Relaxed point defects in VPO5 (Cc)

Each is one defect in a periodic cell, named by the atoms that it adds and removes. Nearby atoms may have rearranged, and its site needn't be the most stable one. Unless it was free, the lattice is the bulk crystal's, which may come from another functional.

V in place of one O atom (O49P10V11, charge +3), loosely relaxed in r2SCAN:
70
Lattice="-3.2408 6.9433 6.4873 6.8614 3.4717 -6.4663 -4.0002 6.9433 -6.5293" pbc="T T T"
O 0.938 10.7 -10.535
V 1.298 8.714 -9.716
O -0.473 8.828 -9.176
O 2.07 9.325 -8.462
O 0.982 12.039 -7.723
O 2.758 6.894 -7.199
O -0.893 10.373 -7.216
V 3.234 8.577 -6.444
V -0.316 11.964 -6.361
O -0.149 6.875 -6.238
O -0.181 13.773 -6.119
O 1.47 8.752 -5.879
O 5.107 5.422 -5.659
O -2.019 12.041 -5.502
O 0.392 4.499 -5.239
O -3.384 7.844 -5.23
P 0.52 7.778 -5.198
P -3.255 11.234 -5.239
P 4.007 4.411 -5.103
O 3.949 8.056 -5.114
O 0.555 11.475 -5.113
P 0.493 14.721 -5.096
O -0.58 8.699 -4.586
O 2.923 5.224 -4.482
O -0.573 15.647 -4.515
V -4.519 8.62 -4.201
O 1.173 7.023 -4.061
O -2.998 10.107 -4.143
O 1.167 13.913 -3.975
V -1.804 8.863 -3.322
V 1.533 5.371 -3.174
V 1.676 12.26 -3.239
O -5.441 10.246 -3.116
O 1.869 10.423 -2.993
O -1.758 13.907 -2.893
O 1.708 3.551 -2.826
O -2.007 7.139 -2.79
O -0.257 5.358 -2.674
O 3.512 8.608 -2.456
O -0.046 12.131 -2.507
O -4.793 12.657 -2.08
O -1.163 9.517 -2.026
O -1.101 2.259 -1.904
O 2.286 5.895 -1.877
P -4.799 9.421 -1.908
P 2.431 9.516 -1.878
P 2.485 2.663 -1.842
P -1.25 6.144 -1.83
P -1.099 12.986 -1.812
O 1.497 1.624 -1.259
O -2.242 5.159 -1.262
O 1.332 8.639 -1.31
O -2.182 12.066 -1.291
O -4.069 10.291 -0.904
O 3.012 10.408 -0.759
O -0.528 6.93 -0.738
V -0.06 1.697 -0.305
O 0.289 3.525 0.035
V -3.598 11.969 -0.049
V 0.047 8.524 0.052
O -3.362 6.941 0.292
O 0.298 10.403 0.319
O -5.355 12.093 0.609
O -1.666 8.72 0.767
O 0.88 8.012 1.311
P -2.739 7.827 1.389
O -0.366 5.154 1.833
O -3.802 8.75 1.974
O -2.13 6.97 2.514
V -1.679 5.308 3.187

V in place of one O atom (O49P10V11, charge +5, atomic moments summing to 1.8 μB), loosely relaxed in r2SCAN:
70
Lattice="-3.2408 6.9433 6.4873 6.8614 3.4717 -6.4663 -4.0002 6.9433 -6.5293" pbc="T T T"
O 2.878 8.862 -10.985
O 0.803 10.447 -10.501
V 1.165 8.815 -9.667
O -0.521 8.625 -8.972
O 1.993 9.336 -8.409
O 1.016 12.091 -7.81
O -0.902 10.395 -7.253
O 2.664 6.922 -7.22
V -0.442 12.013 -6.649
V 3.173 8.563 -6.391
O -0.087 6.797 -6.316
O -0.174 13.905 -6.284
O -2.099 12.249 -5.877
O 5.169 5.266 -5.706
O 1.313 8.769 -5.695
O 0.565 4.488 -5.3
P 0.392 7.698 -5.163
P -3.178 11.364 -5.218
O 0.42 11.569 -5.184
P 0.501 14.668 -5.184
P 4.113 4.349 -5.061
O 3.884 8.034 -5.075
O -1.055 8.265 -4.681
V -2.541 6.704 -4.528
O 3.033 5.223 -4.434
O -2.38 10.609 -4.081
O 1.108 13.81 -4.097
O 1.015 6.937 -4.001
V 1.371 11.995 -3.716
V 1.63 5.32 -3.196
V -1.967 9.125 -3.202
O -5.43 10.446 -3.016
O 1.807 10.4 -3.01
O -1.68 13.952 -3.033
O 1.786 3.477 -2.875
O -1.943 6.887 -2.806
O -3.681 8.73 -2.662
O -0.14 5.163 -2.511
O 3.53 8.665 -2.456
O -0.013 12.163 -2.537
O -1.173 2.381 -1.963
O -1.038 9.516 -1.988
O -4.787 12.769 -1.979
O 2.444 5.784 -1.879
P 2.441 9.524 -1.864
P -4.799 9.568 -1.95
P -1.097 13.064 -1.908
P 2.399 2.56 -1.819
P -1.15 5.982 -1.72
O -2.155 12.059 -1.44
O 1.384 8.636 -1.26
O 1.374 1.66 -1.148
O -2.192 5.066 -1.117
O -4.134 10.337 -0.805
O 3.013 10.512 -0.813
O -0.506 6.923 -0.733
V -0.436 1.926 -0.604
V -3.418 11.918 -0.133
V 0.054 8.562 0.088
O 0.254 3.447 0.291
O -3.419 6.901 0.307
O 0.256 10.387 0.343
O -1.715 8.708 0.719
O -5.255 12.199 0.762
P -2.74 7.797 1.369
O 0.879 8.066 1.363
O -0.243 5.274 1.936
O -3.876 8.695 1.93
O -2.131 7.003 2.518
V -1.61 5.362 3.269

V in place of one O atom (O49P10V11, charge +7), loosely relaxed in r2SCAN:
70
Lattice="-3.2408 6.9433 6.4873 6.8614 3.4717 -6.4663 -4.0002 6.9433 -6.5293" pbc="T T T"
O 0.953 11.285 -10.106
V 1.178 8.415 -9.798
O 1.295 13.722 -9.584
O -0.56 8.795 -9.359
P 1.7 12.323 -9.151
O 1.958 9.115 -8.599
O 1.119 11.918 -7.747
O -1.02 10.473 -7.518
O 2.704 6.902 -7.205
V -0.949 12.205 -7.167
V 3.232 8.569 -6.583
O 0.194 13.599 -6.427
O -0.244 7.165 -6.173
V 1.714 12.137 -5.894
O 5.138 5.416 -5.818
O 1.527 8.836 -5.84
O -2.121 12.269 -5.838
O 4.026 8.149 -5.281
O 0.617 11.194 -5.274
P 0.477 14.623 -5.267
O -3.137 8.13 -5.199
O 0.265 4.871 -5.132
P -3.167 11.314 -5.134
P 4.178 4.605 -4.988
P 0.502 8.075 -5.045
O 2.899 5.361 -4.61
O -0.664 15.331 -4.622
O -0.513 8.996 -4.462
O 1.25 13.591 -4.39
O 1.067 7.053 -4.052
O -2.479 10.586 -3.994
V 1.296 5.258 -3.648
V -1.922 8.979 -3.192
O 1.68 3.56 -3.117
O -1.634 7.147 -3.015
V 1.648 12.205 -2.961
O 1.987 10.476 -2.776
O -1.95 13.672 -2.843
O -3.695 8.641 -2.573
O -0.122 5.271 -2.516
O 3.601 8.621 -2.362
O -0.102 12.095 -2.441
P 2.339 2.601 -2.086
O 2.379 5.835 -2
P -1.148 6.256 -1.876
O -1.204 9.469 -1.865
O -4.68 12.527 -1.919
O -1.201 2.521 -1.822
P 2.588 9.531 -1.669
P -1.173 12.904 -1.721
O 1.38 1.668 -1.418
O -2.308 5.416 -1.34
O 1.46 8.678 -1.126
O -2.24 12.012 -1.071
O -0.468 6.99 -0.732
O 3.216 10.38 -0.582
V 0.073 1.661 0.037
V -3.706 12.456 -0.037
O 0.334 3.487 0.25
V 0.142 8.498 0.188
O -3.602 7.223 0.301
O -5.406 12.14 0.562
O -1.606 8.713 0.877
O 0.588 10.219 0.888
O 0.886 7.737 1.379
P -2.664 7.796 1.447
O -0.303 5.216 1.957
O -3.81 8.758 2.001
O -2.173 6.86 2.512
V -1.586 5.188 3.309

V in place of one O atom (O49P10V11, charge +2, atomic moments summing to 2.8 μB), loosely relaxed in r2SCAN:
70
Lattice="-3.2408 6.9433 6.4873 6.8614 3.4717 -6.4663 -4.0002 6.9433 -6.5293" pbc="T T T"
O 2.762 8.807 -10.974
O 0.9 10.54 -10.639
V 2.831 10.654 -9.958
V 1 8.596 -9.876
O -0.63 8.732 -9.129
O 1.976 9.465 -8.733
O 0.93 12.175 -7.812
O 2.719 6.942 -7.266
O -0.91 10.401 -7.271
V -0.359 12.046 -6.466
V 3.23 8.571 -6.447
O -0.108 6.84 -6.287
O -0.207 13.873 -6.118
O 4.972 5.383 -5.879
O 1.453 8.763 -5.895
O -2.102 12.212 -5.76
O 0.452 4.454 -5.276
P 0.52 7.746 -5.241
P -3.204 11.364 -5.164
O 0.46 11.506 -5.208
P 4.067 4.411 -5.139
O 3.96 8.03 -5.142
P 0.532 14.753 -5.104
O -3.531 8.088 -5.019
O -0.623 8.606 -4.609
O 2.979 5.162 -4.422
O 1.215 7.004 -4.119
O -2.583 10.52 -4
O 1.174 13.927 -3.988
V -1.831 9.004 -3.376
V 1.531 5.354 -3.232
V 1.719 12.291 -3.212
O -5.372 10.404 -3.085
O -1.796 13.844 -2.961
O 1.91 10.459 -2.935
O 1.607 3.524 -2.809
O -0.3 5.401 -2.766
O -2.121 7.143 -2.829
O -0.023 12.142 -2.522
O 3.534 8.627 -2.413
P -4.748 9.421 -2.028
O -1.133 9.433 -2.01
O -4.754 12.707 -1.984
O -1.086 2.352 -1.921
O 2.253 5.893 -1.925
P -1.269 6.158 -1.88
P -1.098 12.986 -1.859
P 2.356 2.651 -1.794
P 2.48 9.55 -1.819
O -2.264 5.179 -1.305
O 1.35 8.66 -1.293
O -2.139 12.034 -1.312
O 1.411 1.649 -1.136
O -4.019 10.254 -0.938
O -0.546 6.98 -0.831
O 3.051 10.385 -0.671
V -0.119 1.698 -0.051
V -3.557 11.892 -0.095
V 0.046 8.577 0.034
O 0.221 3.505 0.281
O -3.369 6.922 0.283
O 0.207 10.382 0.321
O -5.288 12.105 0.62
O -1.655 8.664 0.774
O 0.927 8.093 1.329
P -2.747 7.792 1.404
O -0.284 5.318 1.918
O -3.816 8.739 1.935
O -2.174 6.95 2.532
V -1.615 5.29 3.285

V in place of one O atom (O49P10V11, charge +4, atomic moments summing to 2.8 μB), loosely relaxed in r2SCAN:
70
Lattice="-3.2408 6.9433 6.4873 6.8614 3.4717 -6.4663 -4.0002 6.9433 -6.5293" pbc="T T T"
O 2.892 8.888 -10.951
O 0.794 10.444 -10.491
V 1.147 8.806 -9.654
O -0.546 8.61 -9.019
O 1.956 9.331 -8.382
O 1.027 12.093 -7.829
O 2.662 6.932 -7.214
O -0.903 10.314 -7.234
V -0.499 12.075 -6.745
V 3.166 8.575 -6.39
O -0.082 6.813 -6.334
O -0.178 13.986 -6.289
O -2.109 12.241 -5.865
O 5.168 5.261 -5.689
O 1.325 8.766 -5.681
O 0.553 4.497 -5.312
P 0.394 7.698 -5.167
P -3.17 11.351 -5.2
O 0.451 11.58 -5.156
P 0.508 14.685 -5.171
P 4.117 4.346 -5.057
O 3.897 8.041 -5.085
O -1.046 8.277 -4.686
V -2.551 6.724 -4.525
O 3.022 5.212 -4.438
O -2.362 10.617 -4.051
O 1.129 13.847 -4.08
O 1.002 6.915 -4.015
V 1.329 11.979 -3.795
V 1.614 5.279 -3.206
V -1.947 9.123 -3.192
O -5.425 10.443 -3.026
O 1.782 10.354 -3.043
O -1.673 13.953 -3.028
O 1.771 3.46 -2.886
O -1.916 6.923 -2.802
O -3.67 8.728 -2.677
O -0.151 5.161 -2.511
O 3.528 8.666 -2.457
O 0.003 12.167 -2.52
O -1.038 9.508 -1.959
P -4.793 9.564 -1.961
O -4.79 12.758 -1.968
O -1.159 2.425 -1.918
O 2.43 5.763 -1.891
P 2.417 9.533 -1.894
P -1.073 13.062 -1.908
P 2.406 2.557 -1.802
P -1.155 5.991 -1.723
O -2.146 12.069 -1.433
O 1.382 8.624 -1.263
O 1.356 1.634 -1.187
O -2.218 5.086 -1.146
O -4.122 10.342 -0.824
O 2.988 10.498 -0.817
O -0.501 6.906 -0.719
V -0.422 1.903 -0.602
V -3.425 11.932 -0.149
V 0.07 8.558 0.087
O 0.277 3.406 0.335
O -3.421 6.908 0.315
O 0.259 10.379 0.349
O -1.702 8.698 0.721
O -5.247 12.233 0.779
P -2.742 7.806 1.381
O 0.9 8.062 1.36
O -0.24 5.258 1.951
O -3.843 8.709 1.963
O -2.117 6.988 2.509
V -1.62 5.359 3.276

V in place of one O atom (O49P10V11, charge +6, atomic moments summing to 0.9 μB), loosely relaxed in r2SCAN:
70
Lattice="-3.2408 6.9433 6.4873 6.8614 3.4717 -6.4663 -4.0002 6.9433 -6.5293" pbc="T T T"
O 2.807 8.866 -11.02
O 0.763 10.439 -10.481
V 1.148 8.81 -9.643
O -0.511 8.58 -8.929
O 1.999 9.34 -8.402
O 1.067 12.08 -7.847
O -0.876 10.394 -7.25
O 2.645 6.943 -7.197
V -0.411 12.019 -6.674
O -0.119 6.812 -6.312
V 3.134 8.551 -6.311
O -0.122 13.936 -6.33
O -2.112 12.32 -5.986
O 5.213 5.247 -5.677
O 1.267 8.752 -5.594
O 0.539 4.489 -5.322
P -3.189 11.468 -5.28
O 0.403 11.595 -5.194
P 0.471 14.665 -5.173
P 4.122 4.349 -5.063
P 0.344 7.659 -5.121
O 3.833 8.02 -4.992
O -1.144 8.205 -4.613
O 3.029 5.241 -4.478
V -2.624 6.67 -4.432
O -2.344 10.823 -4.094
O 1.084 13.836 -4.08
O 0.91 6.864 -3.955
V 1.38 12 -3.7
V -1.957 9.322 -3.302
V 1.68 5.292 -3.203
O -5.372 10.449 -3.066
O 1.825 10.411 -3.016
O -1.666 13.957 -3.034
O 1.866 3.457 -2.908
O -1.995 6.423 -2.908
O -3.596 8.742 -2.726
O 0.002 12.181 -2.52
O -0.049 5.007 -2.367
O 3.547 8.666 -2.444
O -1.011 9.61 -2.073
O -1.174 2.373 -1.968
P -4.763 9.565 -1.987
O -4.776 12.751 -1.978
O 2.522 5.789 -1.923
P 2.452 9.525 -1.861
P -1.084 13.083 -1.897
P 2.422 2.552 -1.809
P -1.089 5.806 -1.629
O -2.142 12.075 -1.431
O 1.382 8.645 -1.273
O 1.372 1.685 -1.137
O -2.133 4.967 -0.955
O -0.582 6.989 -0.877
O -4.109 10.342 -0.843
O 3.022 10.522 -0.817
V -0.429 1.937 -0.608
V -3.419 11.935 -0.162
V 0.032 8.596 0.058
O 0.268 3.459 0.314
O -3.444 6.878 0.339
O 0.263 10.399 0.328
O -1.737 8.698 0.688
O -5.277 12.274 0.866
O 0.832 8.059 1.327
P -2.751 7.803 1.376
O -0.273 5.362 1.863
O -3.891 8.718 1.916
O -2.148 7.03 2.542
V -1.606 5.372 3.261

P in place of one O atom (O49P11V10, charge +1), loosely relaxed in r2SCAN:
70
Lattice="-3.2408 6.9433 6.4873 6.8614 3.4717 -6.4663 -4.0002 6.9433 -6.5293" pbc="T T T"
O 2.756 8.777 -11.035
O 0.721 10.414 -10.509
V 1.306 8.818 -9.732
O -0.45 8.626 -9.043
O 2.064 9.349 -8.431
O 0.923 12.033 -7.841
O 2.787 6.983 -7.238
O -0.93 10.323 -7.246
V -0.435 11.987 -6.491
V 3.286 8.599 -6.443
O -0.222 13.812 -6.17
O -0.18 7.085 -6.117
O -2.179 12.171 -5.849
O 5.21 5.184 -5.73
O 1.537 8.824 -5.717
O -3.013 8.124 -5.328
P -3.25 11.283 -5.229
O 0.378 11.481 -5.215
P 4.118 4.329 -5.091
O 0.494 4.743 -5.1
O 4.033 8.043 -5.149
P 0.472 14.694 -5.119
P 0.52 7.937 -5.018
O 3.068 5.271 -4.532
O -0.554 8.811 -4.352
O -2.662 10.421 -4.121
O 1.189 7.05 -3.974
O 1.117 13.875 -4.003
V -2.246 8.664 -3.543
V 1.678 5.364 -3.227
V 1.665 12.264 -3.192
O -4.052 8.323 -3.083
O -5.517 10.343 -3.117
O 1.91 3.527 -2.962
O -1.749 6.958 -2.981
O -1.659 13.95 -2.988
O 1.893 10.444 -2.949
O -0.051 5.217 -2.488
O 3.498 8.591 -2.472
O -0.069 12.115 -2.463
P -4.902 9.269 -2.213
O -4.767 12.595 -1.989
O -1.17 2.357 -1.913
P 2.491 2.586 -1.888
O 2.466 5.868 -1.932
P -1.125 6.1 -1.866
O -2.139 9.439 -1.882
P 2.474 9.528 -1.851
P -1.082 13.078 -1.853
O 1.369 1.673 -1.392
O -2.189 5.202 -1.267
O 1.341 8.672 -1.307
O -2.204 12.261 -1.25
P -3.305 9.859 -0.891
O -0.521 6.99 -0.771
O 3.139 10.359 -0.744
V 0.043 1.612 -0.075
V 0.104 8.513 0.096
V -3.536 12.213 0.101
O 0.168 3.441 0.182
O -3.299 6.953 0.338
O 0.254 10.356 0.317
O -5.28 11.952 0.557
O -1.588 8.684 0.915
O 0.972 7.974 1.32
P -2.712 7.804 1.481
O -0.332 5.239 1.868
O -3.8 8.74 1.991
O -2.147 6.949 2.609
V -1.64 5.26 3.251

P in place of one O atom (O49P11V10, charge +3), loosely relaxed in r2SCAN:
70
Lattice="-3.2408 6.9433 6.4873 6.8614 3.4717 -6.4663 -4.0002 6.9433 -6.5293" pbc="T T T"
P 1.976 10.774 -9.392
O -0.683 8.561 -9.25
O 1.753 9.348 -8.753
O 1.482 11.852 -8.23
O -0.741 10.371 -7.515
O 2.745 6.915 -7.252
V -0.415 11.967 -6.581
V 3.273 8.553 -6.395
O -0.023 13.753 -6.391
O -0.162 6.928 -6.16
O -2.061 12.15 -5.857
O 1.519 8.724 -5.801
O 5.113 5.33 -5.721
O 0.448 11.404 -5.377
O -3.219 8.128 -5.153
P 0.435 14.649 -5.203
P 4.027 4.466 -5.142
O 0.335 4.594 -5.08
P 0.487 7.841 -5.101
O 4.067 8.026 -5.123
P -3.164 11.341 -5.136
O -0.804 15.416 -4.678
O 2.927 5.299 -4.559
O -0.595 8.765 -4.527
O 1.019 13.83 -4.063
O 1.132 7.046 -3.971
O -2.48 10.539 -4.011
O 4.666 3.589 -3.933
V -2.298 15.24 -3.553
V 1.561 5.37 -3.228
V -1.896 8.952 -3.238
V 1.671 12.266 -3.209
O 1.718 3.517 -2.98
O -5.19 10.51 -3.022
O 1.898 10.449 -2.895
O -1.867 13.74 -2.876
O -1.932 7.137 -2.838
O -0.189 5.313 -2.551
O -0.096 12.051 -2.494
O 3.586 8.675 -2.411
O -1.19 2.433 -1.96
P 2.402 2.602 -1.954
O 2.449 5.801 -1.964
P -4.3 9.689 -2.039
P -1.239 6.153 -1.852
O -1.13 9.402 -1.902
O -4.747 12.846 -1.946
P 2.514 9.568 -1.789
P -1.104 12.88 -1.739
O -2.293 5.217 -1.3
O 1.404 1.74 -1.218
O 1.423 8.658 -1.203
O -2.18 12.012 -1.148
O -0.547 6.981 -0.741
O -4.146 10.371 -0.682
O 3.11 10.431 -0.668
V 0.018 1.657 0.045
V -0.018 8.575 -0.009
V -3.648 12.049 0.095
O 0.2 3.492 0.333
O -3.363 6.915 0.304
O 0.26 10.391 0.347
O -1.722 8.753 0.725
O -5.427 12.19 0.724
P -2.757 7.83 1.397
O 0.756 8.005 1.36
O -0.16 5.383 1.955
O -3.847 8.728 1.956
O -2.107 7.006 2.503
V -1.558 5.388 3.309

P in place of one O atom (O49P11V10, charge +5), loosely relaxed in r2SCAN:
70
Lattice="-3.2408 6.9433 6.4873 6.8614 3.4717 -6.4663 -4.0002 6.9433 -6.5293" pbc="T T T"
O 0.933 10.783 -10.568
V 1.134 8.563 -10.008
P 2.257 11.143 -9.654
O 1.25 13.838 -9.457
O -0.33 8.8 -8.988
O 2.174 9.785 -8.9
O 0.827 12.064 -7.646
O 2.829 6.889 -7.232
O -0.98 10.381 -7.166
V 3.331 8.561 -6.423
V -0.529 12.012 -6.416
O -0.111 6.824 -6.2
O -0.273 13.796 -6.183
O 5.09 5.473 -5.925
O 1.546 8.676 -5.911
O -2.171 12.159 -5.664
P 4.089 4.599 -5.216
P 0.568 7.754 -5.181
P 0.452 14.739 -5.205
O 3.999 8.051 -5.081
P -3.224 11.174 -5.103
O 0.412 11.566 -5.05
O -0.5 8.73 -4.618
O -0.626 15.668 -4.645
O 3.024 5.388 -4.528
O -3.471 8.005 -4.104
O 1.065 13.872 -4.078
O 1.168 7.009 -3.996
O -2.564 10.376 -3.976
V 1.427 12.114 -3.654
V -1.761 8.792 -3.369
V 1.7 5.415 -3.145
O 1.816 10.441 -2.999
O 1.961 3.574 -2.948
O -1.651 13.972 -2.898
O -1.643 6.999 -2.843
O -0.025 12.109 -2.503
O 0.011 5.219 -2.417
O 3.496 8.677 -2.424
O -1.108 2.41 -2.049
O -1.174 9.311 -1.963
O -4.766 12.713 -2.023
P -5.02 9.47 -1.913
P 2.432 9.58 -1.865
P 2.479 2.654 -1.841
O 2.472 5.888 -1.825
P -1.052 6.094 -1.76
P -1.055 12.97 -1.79
O 1.418 1.672 -1.377
O -2.181 12.084 -1.343
O -2.104 5.167 -1.183
O 1.371 8.711 -1.198
O -4.041 10.155 -0.999
O 3.023 10.555 -0.808
V -0.336 1.93 -0.697
O -0.425 6.977 -0.627
V -3.585 11.954 -0.082
V 0.029 8.604 0.079
O 0.31 3.381 0.238
O -3.315 6.934 0.256
O 0.283 10.438 0.388
O -5.36 12.058 0.526
O -1.66 8.756 0.795
O -2.845 11.384 1.195
P -2.719 7.803 1.372
O 0.892 8.167 1.498
O -0.347 5.097 1.948
O -3.87 8.698 1.896
O -2.127 6.998 2.517
V -1.648 5.319 3.26

P in place of one O atom (O49P11V10, charge -1), loosely relaxed in r2SCAN:
70
Lattice="-3.2408 6.9433 6.4873 6.8614 3.4717 -6.4663 -4.0002 6.9433 -6.5293" pbc="T T T"
V 1.247 8.849 -9.773
O -0.479 8.664 -9.084
O 2.059 9.343 -8.482
O 1.007 12.108 -7.782
O 2.725 6.914 -7.304
O -0.912 10.375 -7.309
V 3.256 8.531 -6.501
V -0.406 12.016 -6.528
O -0.19 13.878 -6.241
O -0.227 6.982 -6.137
O 5.027 5.3 -5.867
O 1.516 8.718 -5.797
O -2.113 12.173 -5.778
O 0.399 4.61 -5.185
P -3.093 7.628 -5.16
O 4.039 8.006 -5.212
O 0.4 11.514 -5.236
P 0.442 14.753 -5.154
P 4.068 4.386 -5.142
P 0.479 7.859 -5.081
P -3.165 11.267 -5.129
O 2.987 5.282 -4.558
O -0.602 15.714 -4.578
O -0.518 8.812 -4.435
O 1.085 13.919 -4.061
O 4.762 3.568 -4.043
O 1.13 7 -4.002
O -2.504 10.448 -4.004
V 1.569 12.224 -3.308
V 1.653 5.351 -3.231
V -1.942 8.859 -3.172
O 1.757 10.384 -3.059
O 1.902 3.536 -3.013
O -5.395 10.43 -2.975
O -1.769 13.939 -3.014
O -1.664 7.026 -2.828
O 3.434 8.589 -2.618
O -0.163 12.11 -2.582
O -0.064 5.172 -2.477
O -3.696 8.669 -2.477
O -1.254 2.348 -2.051
P 2.384 9.487 -1.966
O -4.914 12.805 -1.975
P 2.461 2.609 -1.914
O 2.457 5.852 -1.936
P -4.774 9.557 -1.863
P -1.186 13.035 -1.921
P -1.095 6.058 -1.788
O -1.182 9.36 -1.834
O 1.355 1.724 -1.429
O 1.314 8.589 -1.364
O -2.2 5.136 -1.296
O -2.281 12.167 -1.329
O 3.01 10.349 -0.895
O -4.172 10.413 -0.763
O -0.473 6.838 -0.63
V -0.099 1.615 -0.171
V 0.007 8.563 0.017
V -3.625 12.076 0.01
O -3.378 6.893 0.24
O 0.233 3.437 0.323
O 0.194 10.384 0.295
O -1.734 8.699 0.729
O -5.385 12.225 0.674
P -2.79 7.792 1.345
O 0.847 8.095 1.3
O -3.89 8.69 1.886
O -0.224 5.241 2
O -2.17 6.951 2.457
V -1.645 5.312 3.244

P in place of one O atom (O49P11V10, charge +2, atomic moments summing to 0.9 μB), loosely relaxed in r2SCAN:
70
Lattice="-3.2408 6.9433 6.4873 6.8614 3.4717 -6.4663 -4.0002 6.9433 -6.5293" pbc="T T T"
O 2.741 8.768 -11.055
O 0.717 10.407 -10.519
V 1.296 8.808 -9.747
O -0.443 8.618 -9.029
O 2.072 9.321 -8.449
O 1.035 12.013 -7.757
O 2.727 6.962 -7.237
O -0.916 10.321 -7.234
V 3.296 8.59 -6.478
V -0.431 11.977 -6.461
O -0.202 13.8 -6.177
O -0.176 7.122 -6.031
O -2.172 12.153 -5.815
O 5.213 5.176 -5.735
O 1.563 8.846 -5.714
O -3.004 8.095 -5.37
O 4.037 8.049 -5.176
P -3.247 11.259 -5.205
O 0.356 11.472 -5.169
P 4.113 4.329 -5.099
P 0.467 14.685 -5.114
O 0.491 4.808 -5.045
P 0.584 7.993 -4.943
O 3.082 5.284 -4.52
O -0.5 8.849 -4.302
O -2.672 10.389 -4.091
O 1.104 13.874 -3.988
O 1.241 7.078 -3.931
V -2.244 8.58 -3.653
V 1.731 5.372 -3.185
V 1.615 12.24 -3.198
O -4.042 8.292 -3.069
O -5.492 10.344 -3.053
O 1.943 3.541 -2.96
O -1.725 6.903 -3.02
O 1.869 10.428 -2.96
O -1.698 13.925 -3.007
O 0.002 5.217 -2.455
O 3.492 8.594 -2.501
O -0.127 12.08 -2.449
P -4.878 9.235 -2.22
O -4.804 12.664 -1.997
O -1.201 2.328 -1.93
P 2.504 2.59 -1.883
O 2.537 5.857 -1.894
P -1.111 6.08 -1.874
P 2.464 9.519 -1.861
P -1.127 13.068 -1.866
O -2.03 9.398 -1.821
O 1.362 1.687 -1.409
O -2.176 5.167 -1.282
O 1.339 8.664 -1.297
O -2.297 12.265 -1.251
P -3.154 9.999 -1.012
O -0.551 6.99 -0.77
O 3.134 10.358 -0.767
V 0.032 1.61 -0.106
V 0.062 8.53 0.07
O 0.175 3.432 0.191
V -3.54 12.322 0.185
O -3.31 6.952 0.274
O 0.222 10.372 0.311
O -5.268 11.947 0.562
O -1.698 8.743 0.828
O 0.889 7.995 1.318
P -2.762 7.81 1.434
O -0.336 5.213 1.895
O -3.871 8.725 1.936
O -2.161 6.963 2.551
V -1.649 5.293 3.242

P in place of one O atom (O49P11V10, charge +4, atomic moments summing to 1 μB), loosely relaxed in r2SCAN:
70
Lattice="-3.2408 6.9433 6.4873 6.8614 3.4717 -6.4663 -4.0002 6.9433 -6.5293" pbc="T T T"
O 0.954 10.786 -10.513
V 1.13 8.602 -10.011
P 2.286 11.138 -9.594
O 1.251 13.84 -9.45
O -0.334 8.8 -8.958
O 2.259 9.811 -8.832
O 0.813 12.081 -7.636
O 2.803 6.905 -7.26
O -0.99 10.394 -7.145
V 3.329 8.554 -6.465
V -0.537 12.031 -6.399
O -0.104 6.827 -6.203
O -0.271 13.813 -6.172
O 5.115 5.454 -5.894
O 1.55 8.685 -5.91
O -2.196 12.189 -5.689
P 4.112 4.58 -5.179
P 0.577 7.758 -5.188
P 0.455 14.762 -5.196
O 4.011 8.048 -5.124
P -3.225 11.191 -5.115
O 0.384 11.581 -5.035
O -0.484 8.738 -4.622
O -0.606 15.699 -4.642
O 3.051 5.385 -4.5
O -3.474 8.04 -4.075
O 1.07 13.88 -4.076
O 1.175 7.004 -4.008
O -2.546 10.391 -4.005
V 1.415 12.128 -3.625
V -1.765 8.784 -3.387
V 1.697 5.405 -3.146
O 1.819 10.444 -3.004
O -1.699 13.865 -2.982
O 1.959 3.57 -2.929
O -1.614 6.992 -2.89
O 0.001 5.2 -2.452
O -0.007 12.117 -2.481
O 3.488 8.672 -2.43
O -1.104 2.406 -2.04
O -1.223 9.311 -1.972
O -4.774 12.718 -2.027
P -5.022 9.472 -1.903
P 2.42 9.574 -1.871
P 2.49 2.652 -1.822
O 2.452 5.895 -1.822
P -1.048 6.092 -1.782
P -1.093 13.006 -1.844
O 1.418 1.676 -1.351
O -2.162 12.071 -1.319
O -2.124 5.164 -1.238
O 1.354 8.713 -1.218
O -4.048 10.165 -0.987
O 3.021 10.55 -0.816
V -0.335 1.927 -0.688
O -0.43 6.924 -0.64
V -3.559 11.95 -0.083
V 0.033 8.575 0.096
O 0.3 3.396 0.229
O -3.322 6.93 0.246
O 0.31 10.425 0.433
O -5.342 12.059 0.531
O -1.672 8.742 0.786
O -2.827 11.387 1.203
P -2.734 7.798 1.364
O 0.878 8.101 1.456
O -0.355 5.096 1.949
O -3.883 8.691 1.891
O -2.144 6.99 2.512
V -1.656 5.319 3.256
